Relaxed crystal structures

BiMnTeO6 (P21/c), relaxed in r2SCAN+U:
{"group": "P2_1/c", "cell": {"a": 5.182, "b": 9.108, "c": 9.972, "beta": 90.09}, "sites": [["Bi", "4e", 0.2408, 0.2392, 0.5003], ["Mn", "4e", 0.2759, 0.585, 0.7454], ["Te", "4e", 0.2358, 0.5838, 0.2659], ["O", "4e", 0.0419, 0.0492, 0.6534], ["O", "4e", 0.0652, 0.0814, 0.1242], ["O", "4e", 0.1295, 0.748, 0.1551], ["O", "4e", 0.3977, 0.7326, 0.3728], ["O", "4e", 0.404, 0.0775, 0.8624], ["O", "4e", 0.4622, 0.0579, 0.3453]]}

MnTiGeO6 (Pmn21), relaxed in r2SCAN+U:
{"group": "Pmn2_1", "cell": {"a": 2.903, "b": 13.414, "c": 4.473}, "sites": [["Mn", "2a", 0, 0.9197, 0], ["Ge", "2a", 0, 0.2421, 0.0008], ["Ti", "2a", 0, 0.5888, 0.0021], ["O", "2a", 0, 0.016, 0.3112], ["O", "2a", 0, 0.8219, 0.6904], ["O", "2a", 0, 0.3448, 0.2912], ["O", "2a", 0, 0.1455, 0.6887], ["O", "2a", 0, 0.694, 0.3076], ["O", "2a", 0, 0.4777, 0.6974]]}

MnCrRuO6 (P42nm), relaxed in r2SCAN+U:
{"group": "P4_2nm", "cell": {"a": 4.499, "c": 8.808}, "sites": [["Mn", "2a", 0, 0, 0], ["Cr", "2a", 0, 0, 0.3327], ["Ru", "2a", 0, 0, 0.6628], ["O", "4c", 0.2979, 0.2979, -0.0003], ["O", "4c", 0.3075, 0.3075, 0.3341], ["O", "4c", 0.3079, 0.3079, 0.6624]]}

MnFeRuO6 (Pmn21), relaxed in r2SCAN+U:
{"group": "Pmn2_1", "cell": {"a": 2.942, "b": 4.54, "c": 13.612}, "sites": [["Ru", "2a", 0, 0.7633, 0], ["Mn", "2a", 0, 0.7278, 0.3305], ["Fe", "2a", 0, 0.7596, 0.6738], ["O", "2a", 0, 0.0501, 0.0997], ["O", "2a", 0, 0.4575, 0.8976], ["O", "2a", 0, 0.0334, 0.4318], ["O", "2a", 0, 0.4429, 0.2364], ["O", "2a", 0, 0.081, 0.7725], ["O", "2a", 0, 0.443, 0.5628]]}

MnFeSbO6 (P21/c), relaxed in r2SCAN+U:
{"group": "P2_1/c", "cell": {"a": 6.02, "b": 4.596, "c": 14.046, "beta": 102.26}, "sites": [["Fe", "2a", 0, 0, 0], ["Fe", "2b", 0.5, 0, 0], ["Mn", "4e", 0.3363, 0.5185, 0.1637], ["Sb", "4e", 0.8292, 0.5142, 0.1644], ["O", "4e", 0.0616, 0.3177, 0.1069], ["O", "4e", 0.5416, 0.321, 0.103], ["O", "4e", 0.2809, 0.7955, 0.0675], ["O", "4e", 0.7843, 0.8208, 0.0676], ["O", "4e", 0.3901, 0.2062, 0.2678], ["O", "4e", 0.8782, 0.2005, 0.2663]]}

MnCrVO6 (Pc), relaxed in r2SCAN+U:
{"group": "Pc", "cell": {"a": 2.915, "b": 4.478, "c": 13.696, "beta": 102.22}, "sites": [["Mn", "2a", 0, 0.2188, 0], ["Cr", "2a", 0.3467, 0.2725, 0.3411], ["V", "2a", 0.7808, 0.257, 0.6716], ["O", "2a", 0.1063, 0.4547, 0.603], ["O", "2a", 0.2364, 0.0443, 0.7339], ["O", "2a", 0.4387, 0.4092, 0.9389], ["O", "2a", 0.5704, 0.0379, 0.0707], ["O", "2a", 0.7681, 0.473, 0.2672], ["O", "2a", 0.911, 0.0787, 0.4071]]}

CsMnIO6 (P21/m), relaxed in r2SCAN+U:
{"group": "P2_1/m", "cell": {"a": 7.05, "b": 7.114, "c": 10.099, "beta": 90.73}, "sites": [["Cs", "2e", 0.0092, 0.25, 0.352], ["Cs", "2e", 0.4852, 0.25, 0.1134], ["Mn", "2a", 0, 0, 0], ["Mn", "2e", 0.764, 0.25, 0.7653], ["I", "2d", 0.5, 0, 0.5], ["I", "2e", 0.2473, 0.25, 0.7632], ["O", "2e", 0.0076, 0.25, 0.0578], ["O", "2e", 0.0053, 0.25, 0.6826], ["O", "2e", 0.4961, 0.25, 0.8178], ["O", "2e", 0.4999, 0.25, 0.4219], ["O", "4f", 0.189, 0.9415, 0.1296], ["O", "4f", 0.7997, 0.9517, 0.1278], ["O", "4f", 0.3135, 0.945, 0.3816], ["O", "4f", 0.7011, 0.9406, 0.3796]]}

MnGeSbO6 (Pmn21), relaxed in r2SCAN+U:
{"group": "Pmn2_1", "cell": {"a": 3.002, "b": 13.966, "c": 4.594}, "sites": [["Mn", "2a", 0, 0.9218, 0], ["Sb", "2a", 0, 0.2543, 0.9562], ["Ge", "2a", 0, 0.5757, 0.9495], ["O", "2a", 0, 0.0218, 0.3074], ["O", "2a", 0, 0.799, 0.6705], ["O", "2a", 0, 0.3624, 0.2671], ["O", "2a", 0, 0.1559, 0.6677], ["O", "2a", 0, 0.6711, 0.2553], ["O", "2a", 0, 0.4843, 0.6412]]}

MnGeSiO6 (Pmn21), relaxed in r2SCAN+U:
{"group": "Pmn2_1", "cell": {"a": 2.802, "b": 13.08, "c": 4.303}, "sites": [["Mn", "2a", 0, 0.9142, 0], ["Ge", "2a", 0, 0.2589, 0.0064], ["Si", "2a", 0, 0.5776, 0.0072], ["O", "2a", 0, 0.022, 0.2907], ["O", "2a", 0, 0.8061, 0.7039], ["O", "2a", 0, 0.3613, 0.3241], ["O", "2a", 0, 0.1511, 0.7056], ["O", "2a", 0, 0.6753, 0.3017], ["O", "2a", 0, 0.4836, 0.703]]}

MnFeSbO6 (Pmn21), relaxed in r2SCAN+U:
{"group": "Pmn2_1", "cell": {"a": 3.019, "b": 4.57, "c": 13.721}, "sites": [["Sb", "2a", 0, 0.7635, 0], ["Mn", "2a", 0, 0.7248, 0.3286], ["Fe", "2a", 0, 0.7626, 0.6759], ["O", "2a", 0, 0.0555, 0.1026], ["O", "2a", 0, 0.4551, 0.8971], ["O", "2a", 0, 0.0364, 0.4315], ["O", "2a", 0, 0.445, 0.2372], ["O", "2a", 0, 0.0832, 0.7747], ["O", "2a", 0, 0.4432, 0.5623]]}
